Ba2SrIn4O9 (R32)

Ba2SrIn4O9 was modelled from Ba3In4O9 (R32; itself a constructed crystal) by replacing 33.3% of the Ba by Sr in an ordered pattern.

We optimised the atoms and lattice with plane-wave r2SCAN in our DFT code, keeping the symmetry. We then ran the hybrid HSE06 (our DFT code) on the result. For comparison we relaxed it with PBEsol (our DFT code) and the machine-learned potential SevenNet-l3i5.

Computing times, on virtual CPUs of a shared AMD EPYC server
Method | k-points | One run
r2SCAN (our DFT code) | 5×5×5 | 2.5 min on 1 CPU
PBEsol (our DFT code) | 5×5×5 | 51 s on 1 CPU
r2SCAN (our DFT code, second run) | 5×5×5 | 36 s on 1 CPU
MGGAC (VASP) | 5×5×5 | not given
HSE06 (our DFT code) | 3×3×3 | 47 s on 2 CPUs
DD-r2SCANH (our DFT code) | 3×3×3 | 68 s on 2 CPUs
SevenNet-l3i5 | n/a | under 1 s on 1 CPU
One run is the wall time to compute the 16-atom cell from scratch, at fixed geometry with those k-points, plus any analysis of its bands, orbitals and charges, which differs between methods. One run of DD-r2SCANH (our DFT code) leaves out the run for its permittivity.

A machine-learned potential finds that this structure, once disturbed, distorts and gains at least 10 meV per atom.

Property | Method and value
Band gap (eV) | r2SCAN gives 2.27, HSE06 gives 3.08, PBEsol gives 1.69
Formation energy (eV/atom) | r2SCAN gives −2.224, PBEsol gives −2.034, SevenNet-l3i5 gives −1.954
Volume per atom (Å³) | r2SCAN gives 15.18, PBEsol gives 15.06, SevenNet-l3i5 gives 15.84
Bulk modulus (GPa) | PBEsol gives 116, SevenNet-l3i5 gives 105
Harmonic-mean electron mass (m_e) | r2SCAN gives 0.282, PBEsol gives 0.267
Long-wavelength refractive index | r2SCAN gives 2.05, PBEsol gives 2.18

In r2SCAN the valence edge is mainly O p. The hybrid DD-r2SCANH in our DFT code disagrees on the band gap, giving 4.07 eV.

At 0 K, r2SCAN finds it unstable, with imaginary vibration at the zone centre (down to 50i cm⁻¹).

The crystal is trigonal, R32 (No. 155, hexagonal axes), with a = 5.872 Å, c = 24.393 Å. Its sites are O 9d (0, 0.4226, 0), 18f (0.3467, 0.2152, 0.1099); In 6c (0, 0, 0.1592), 6c (0, 0, 0.2830); Sr 3a (0, 0, 0); Ba 6c (0, 0, 0.4200). Ba has 6 O at 2.75 Å; Sr has 3 O at 2.48 Å; In has 6 O at 2.14 to 2.27 Å.